Relaxed structures from a DFT study of one Pt atom on free-standing monolayer 1H-TaS2 with one S vacancy in the upper face

They can include metastable forms and reference structures, such as a clean host or a free molecule. Learned potentials proposed many of the starting structures, and made any amorphous part.

A slab (PtS31Ta16), relaxed in rev-vdW-DF2:
48
Lattice="13.3021 0 0 -6.6511 11.52 0 0 0 17" pbc="T T F"
S 9.754 0.056 6.691
S 4.918 8.426 6.687
S 1.589 8.601 6.845
Pt 5.36 10.777 6.805
S 8.267 2.919 6.945
S -1.661 2.969 6.901
S -4.911 8.608 6.905
S 6.595 0.015 6.974
S 4.978 2.874 6.982
S -0.014 5.72 6.956
S 3.305 5.706 6.98
S 6.661 5.703 6.955
S 9.971 5.756 6.981
S -1.702 8.654 6.952
S 3.279 0.025 7.092
S 1.657 2.829 7.09
Ta 3.237 9.553 8.314
S 0.092 0.06 8.452
Ta 8.272 1.022 8.505
Ta 11.248 1.183 8.454
Ta 6.63 3.821 8.55
Ta 9.912 3.837 8.532
Ta -1.652 6.739 8.513
Ta 1.642 6.738 8.492
Ta 5.025 6.666 8.507
Ta 8.281 6.68 8.532
Ta 6.646 9.158 8.454
Ta 0.001 9.584 8.492
Ta 5.008 1.006 8.587
Ta 3.381 3.831 8.586
Ta -0.012 3.868 8.559
Ta -3.295 9.566 8.567
Ta 2.079 1.192 8.911
S 1.708 8.668 10.013
S 4.903 8.665 10.005
S 3.3 11.441 10.001
S -1.661 2.887 10.117
S 8.295 2.878 10.119
S 6.639 5.746 10.112
S -3.321 5.76 10.082
S -0.002 5.782 10.088
S 3.32 5.799 10.073
S -4.984 8.646 10.118
S -1.637 8.629 10.098
S 0.034 11.499 10.077
S 5.019 2.898 10.168
S 1.628 3.041 10.302
S -3.202 11.415 10.313

A slab (PtS31Ta16), relaxed in rev-vdW-DF2:
48
Lattice="13.3021 0 0 -6.6511 11.52 0 0 0 17" pbc="T T F"
S 13.299 0.002 6.946
S -1.652 2.904 6.919
S 1.651 2.909 6.919
S 4.988 2.879 6.915
S 8.303 2.886 6.926
S -0.001 5.773 6.915
S 6.651 5.76 6.913
S -4.963 8.641 6.914
S -1.656 8.636 6.921
S 1.651 8.634 6.916
S 4.957 8.635 6.918
S -3.315 11.498 6.916
S 3.31 11.498 6.919
S -3.32 5.768 6.955
S 3.312 5.768 6.95
S -0.004 11.511 6.956
Ta 1.739 1.008 8.454
Ta 4.982 0.994 8.495
Ta 8.314 0.988 8.497
Ta 11.559 1.006 8.46
Ta 3.362 3.832 8.497
Ta 9.952 3.826 8.496
Ta -0.002 3.883 8.492
Ta 6.633 3.852 8.496
Ta -1.627 6.73 8.504
Ta 1.634 6.736 8.505
Ta 5.014 6.692 8.496
Ta 8.281 6.708 8.494
Ta 6.648 9.509 8.452
Ta -3.29 9.579 8.491
Ta 0.008 9.564 8.504
Ta 3.287 9.581 8.492
S 1.648 2.891 10.048
S -3.325 5.765 10.043
S 3.316 5.766 10.048
S 4.971 8.647 10.047
S -0.004 11.516 10.043
S -1.649 2.89 10.052
S 4.99 2.88 10.08
S 8.301 2.887 10.069
S -0.001 5.761 10.087
S 6.652 5.759 10.08
S -1.668 8.642 10.079
S 1.662 8.64 10.086
S -4.978 8.651 10.051
Pt -6.648 11.516 10.067
S -3.33 11.505 10.051
S 3.324 11.502 10.053

A slab (PtS31Ta16), relaxed in rev-vdW-DF2:
48
Lattice="13.3021 0 0 -6.6511 11.52 0 0 0 17" pbc="T T F"
S -0.001 0.708 6.307
S -1.773 3.132 6.848
S 1.767 3.13 6.857
S -3.249 11.44 6.923
S 3.238 11.447 6.924
S 6.647 0.019 7.01
S 0.002 5.936 6.989
S 5.017 2.866 7.098
S 8.284 2.873 7.1
S 3.418 5.878 7.115
S 9.877 5.879 7.109
S -1.706 8.662 7.096
S 1.701 8.665 7.095
S 6.651 5.759 7.231
S 5.082 8.639 7.446
S 8.211 8.64 7.439
Pt 6.649 10.563 8.047
Ta 1.676 1.042 8.126
Ta 11.625 1.047 8.115
Ta -0.008 3.961 8.416
Ta 5.003 0.906 8.606
Ta 8.286 0.913 8.605
Ta 3.368 3.918 8.595
Ta 9.948 3.926 8.593
Ta -1.692 6.713 8.632
Ta 1.687 6.724 8.633
Ta -0.001 9.641 8.6
Ta 6.648 3.853 8.726
Ta -3.295 9.61 8.73
Ta 3.291 9.622 8.732
Ta 5.027 6.596 8.881
Ta 8.279 6.604 8.88
Ta 6.647 8.824 9.73
S -1.572 2.744 9.902
S 1.569 2.748 9.904
S 3.126 0.11 10.037
S 10.166 0.117 10.034
S 0.001 5.712 10.134
S 6.648 0.014 10.197
S 4.926 2.801 10.181
S 8.376 2.806 10.177
S -1.594 8.642 10.204
S 1.589 8.647 10.206
S -3.224 5.667 10.294
S 3.217 5.667 10.29
S 6.653 5.59 10.452
S -4.59 8.501 10.691
S 4.584 8.496 10.693

A slab (PtS31Ta16), relaxed in rev-vdW-DF2:
48
Lattice="13.3021 0 0 -6.6511 11.52 0 0 0 17" pbc="T T F"
Pt 0.001 0.001 6.933
S -1.648 2.89 6.948
S 4.99 2.88 6.92
S 8.302 2.887 6.931
S -0.001 5.761 6.914
S 6.652 5.758 6.921
S -1.667 8.643 6.92
S 1.662 8.64 6.913
S -4.977 8.651 6.948
S -3.329 11.505 6.949
S 3.324 11.503 6.949
S 1.648 2.892 6.952
S -3.325 5.765 6.957
S 3.316 5.765 6.951
S 4.971 8.647 6.951
S -0.004 11.516 6.957
Ta 1.739 1.008 8.546
Ta 4.983 0.993 8.505
Ta 8.313 0.987 8.504
Ta 11.558 1.007 8.544
Ta 3.363 3.832 8.503
Ta 6.632 3.85 8.505
Ta 9.952 3.825 8.504
Ta -0.002 3.883 8.508
Ta -1.628 6.731 8.496
Ta 1.635 6.737 8.496
Ta 5.013 6.692 8.503
Ta 8.282 6.709 8.505
Ta 6.648 9.51 8.544
Ta -3.29 9.579 8.509
Ta 0.009 9.564 8.496
Ta 3.287 9.58 8.508
S -3.32 5.768 10.045
S 3.312 5.768 10.05
S -0.004 11.511 10.046
S 13.3 0.001 10.054
S -1.652 2.906 10.083
S 1.652 2.909 10.081
S 4.988 2.879 10.087
S 8.304 2.886 10.075
S -0.001 5.773 10.084
S 6.652 5.76 10.085
S -4.965 8.642 10.084
S -1.656 8.636 10.078
S 1.651 8.634 10.085
S 4.958 8.636 10.08
S -3.315 11.498 10.084
S 3.309 11.498 10.083

A slab (PtS31Ta16), relaxed in rev-vdW-DF2:
48
Lattice="13.3021 0 0 -6.6511 11.52 0 0 0 17" pbc="T T F"
S 8.084 2.747 6.343
S -3.286 6.045 6.362
S -1.627 8.647 6.648
S -4.987 8.682 6.646
S -0.104 11.424 6.605
S 4.956 2.89 6.686
S 6.611 5.761 6.66
S -3.314 11.513 6.659
S 1.657 2.968 6.815
S 0.027 5.626 6.839
S 3.339 5.787 6.756
S 1.677 8.609 6.755
S 4.946 8.667 6.755
S 10.071 0.123 7.003
S -1.645 2.895 7.114
S 13.283 0.024 7.289
Ta 9.618 4.057 7.502
Ta 8.049 0.817 8.182
Ta 6.699 3.781 8.201
Ta 8.292 6.719 8.16
Ta -1.64 6.77 8.202
Ta -3.28 9.587 8.238
Ta 4.999 0.991 8.251
Ta 1.91 1.073 8.263
Ta 3.417 3.89 8.326
Ta 1.677 6.704 8.345
Ta 5.014 6.699 8.314
Ta 6.673 9.404 8.28
Ta -0.027 9.527 8.283
Ta 3.256 9.589 8.358
Ta 0.128 3.823 8.613
Ta 10.777 1.721 9.032
S 8.654 2.858 9.533
S 10.012 5.594 9.522
Pt 12.967 0.39 9.566
S 5.096 2.877 9.842
S 6.731 5.725 9.782
S -4.928 8.606 9.82
S -1.678 8.589 9.841
S -0.054 5.791 9.945
S 3.385 5.788 9.903
S 1.61 8.599 9.899
S 4.981 8.693 9.897
S -3.315 11.457 9.852
S -0.075 11.502 9.863
S 1.903 2.887 9.973
S 3.031 11.379 10.057
S -1.057 2.546 10.657

A slab (PtS31Ta16), relaxed in rev-vdW-DF2:
48
Lattice="13.3021 0 0 -6.6511 11.52 0 0 0 17" pbc="T T F"
S 8.115 2.71 6.154
S -3.255 5.94 6.184
S 4.96 8.525 6.333
S 8.32 8.579 6.301
S -6.468 11.438 6.297
S 3.3 11.439 6.345
S 3.327 0.027 6.43
S 6.619 5.7 6.394
S 1.643 8.522 6.432
S -1.613 8.622 6.397
S -0.038 11.443 6.374
S 4.896 2.826 6.476
S 3.276 5.658 6.492
S 1.541 2.868 6.69
S 0.002 5.568 6.678
S -1.64 2.841 7.276
Ta 9.577 4.009 7.413
Ta 6.65 9.522 7.792
Pt 11.868 0.357 7.882
Ta 8.248 0.835 7.889
Ta 8.294 6.699 7.9
Ta 3.317 9.547 7.902
Ta -3.322 9.556 7.929
Ta 1.69 0.844 8.013
Ta 5.042 0.906 8.017
Ta 6.606 3.781 7.972
Ta 4.965 6.625 7.994
Ta -1.675 6.77 7.992
Ta 0.025 9.578 7.994
Ta 3.342 3.823 8.131
Ta 1.708 6.684 8.092
Ta 0.139 3.877 8.589
S 8.422 2.864 9.409
S 9.982 5.633 9.37
S 8.256 8.64 9.45
S 5.025 8.666 9.448
Ta 10.771 2.332 9.457
S 6.685 5.737 9.514
S -1.68 8.651 9.547
S 10.145 0.028 9.597
S 5.05 2.814 9.61
S 1.719 8.668 9.566
S -3.344 11.433 9.552
S 0.083 11.494 9.577
S 3.377 5.752 9.658
S 1.836 2.667 9.772
S -0.026 5.965 9.754
S -1.006 3.207 10.846

A slab (PtS31Ta16), relaxed in rev-vdW-DF2:
48
Lattice="13.3021 0 0 -6.6511 11.52 0 0 0 17" pbc="T T F"
S 1.815 3.012 6.686
S 11.478 3.008 6.69
Pt -0.001 1.457 6.79
S -0.003 5.805 6.847
S 8.256 2.861 6.948
S -3.258 11.429 6.904
S 3.246 11.433 6.9
S 5.043 2.86 6.957
S 6.651 5.732 6.984
S 3.363 5.765 6.984
S 9.935 5.762 6.977
S -1.694 8.626 6.955
S 1.69 8.631 6.959
S 0.001 11.488 6.984
S 5.028 8.629 7.091
S 8.27 8.625 7.093
Ta -0.004 3.902 8.317
Ta 2.039 1.145 8.446
Ta 11.254 1.148 8.445
S 6.645 11.367 8.425
Ta 5.004 0.967 8.534
Ta 8.286 0.976 8.533
Ta 3.391 3.796 8.51
Ta 9.901 3.808 8.507
Ta -1.648 6.685 8.495
Ta 1.637 6.687 8.495
Ta -0.012 9.54 8.516
Ta 6.657 3.829 8.552
Ta 5.025 6.637 8.59
Ta 8.283 6.64 8.59
Ta -3.281 9.551 8.568
Ta 3.294 9.558 8.561
Ta 6.658 9.086 8.909
S -1.608 2.899 10
S 1.598 2.898 10.004
S -0.003 5.667 10.017
S 4.994 2.857 10.115
S 8.306 2.857 10.121
S -3.291 5.702 10.081
S 3.29 5.705 10.076
S -1.641 8.584 10.1
S 1.643 8.591 10.09
S -3.333 11.475 10.116
S 0.003 11.477 10.084
S 3.324 11.478 10.115
S 6.651 5.685 10.172
S -4.837 8.547 10.314
S 4.832 8.551 10.303

A slab (PtS31Ta16), relaxed in rev-vdW-DF2:
48
Lattice="13.3021 0 0 -6.6511 11.52 0 0 0 17" pbc="T T F"
S 9.699 0.041 6.567
S -1.777 3.11 6.678
S 4.718 8.303 6.744
S 0.229 0.706 6.844
S 1.571 8.633 6.844
S 6.58 0.034 6.922
S 8.221 2.943 6.884
S 1.82 3.039 6.865
S -0.01 5.813 6.884
S -1.702 8.669 6.928
S -3.248 11.484 6.931
S 5.033 2.9 6.995
S 3.37 5.732 7.026
S -3.363 5.844 6.971
S 6.689 5.757 7.03
Pt 5.896 10.234 7.072
S -4.998 8.693 7.151
Ta 11.399 1.038 7.913
Ta 3.292 9.618 8.249
Ta 0.01 3.859 8.35
Ta 8.296 0.995 8.399
Ta 1.977 1.135 8.445
Ta 9.903 3.842 8.413
Ta -1.656 6.767 8.496
Ta 1.652 6.758 8.482
Ta -0.025 9.626 8.464
Ta 4.991 0.986 8.554
Ta 3.401 3.815 8.587
Ta 6.666 3.845 8.577
Ta 5.069 6.68 8.611
Ta 8.295 6.687 8.647
Ta -3.205 9.597 8.609
Ta 6.833 9.116 9.081
S 10.147 0.035 9.774
S 11.69 2.716 9.763
S 6.728 0.012 10.038
S 8.377 2.827 10.048
S 0.005 5.694 9.99
S 1.73 8.721 9.954
S 3.29 0.017 10.149
S 1.581 2.892 10.053
S -3.23 5.668 10.069
S 3.291 5.785 10.095
S -1.552 8.631 10.122
S 5.035 2.864 10.154
S 6.684 5.706 10.208
S 4.806 8.665 10.15
S -4.683 8.563 10.434

A slab (PtS31Ta16), relaxed in rev-vdW-DF2:
48
Lattice="13.3021 0 0 -6.6511 11.52 0 0 0 17" pbc="T T F"
S -3.224 6.012 6.249
S 8.114 2.714 6.259
S 6.594 5.726 6.511
S -4.897 8.674 6.471
S 4.934 2.869 6.627
S 4.885 8.618 6.573
S -1.607 8.685 6.589
S -0.119 11.464 6.581
S 3.288 0.038 6.68
S 3.315 5.715 6.679
S 1.678 8.624 6.675
S 10.01 0.07 6.847
S 0.05 5.626 6.786
S 1.616 2.906 6.876
S -1.612 2.859 7.234
Ta 9.624 4.053 7.414
S 0.016 0.028 7.57
Ta 8.285 6.669 8.005
Ta 6.663 9.232 8.019
Ta 8.157 0.819 8.074
Ta 6.673 3.801 8.086
Ta -1.615 6.791 8.12
Ta 4.987 1.008 8.238
Ta 5.006 6.68 8.163
Ta -3.287 9.578 8.171
Ta 0.007 9.586 8.227
Ta 3.401 3.844 8.302
Ta 1.723 6.731 8.271
Ta 3.229 9.587 8.286
Ta 1.977 1.07 8.425
Ta 0.147 3.907 8.62
Ta 10.841 1.979 9.281
S 10.02 5.614 9.412
Pt 5.293 11.128 9.391
S 8.597 2.897 9.453
S 6.744 5.732 9.646
S 8.357 8.562 9.666
S 6.653 0.012 9.788
S 5.14 2.903 9.795
S 3.421 5.794 9.816
S -1.672 8.607 9.758
S 1.65 8.626 9.842
S 5.069 8.656 9.837
S -0.021 5.915 9.889
S -3.239 11.409 9.904
S 1.856 2.897 10.042
S 3.085 11.468 10.173
S -1.167 3.047 10.751
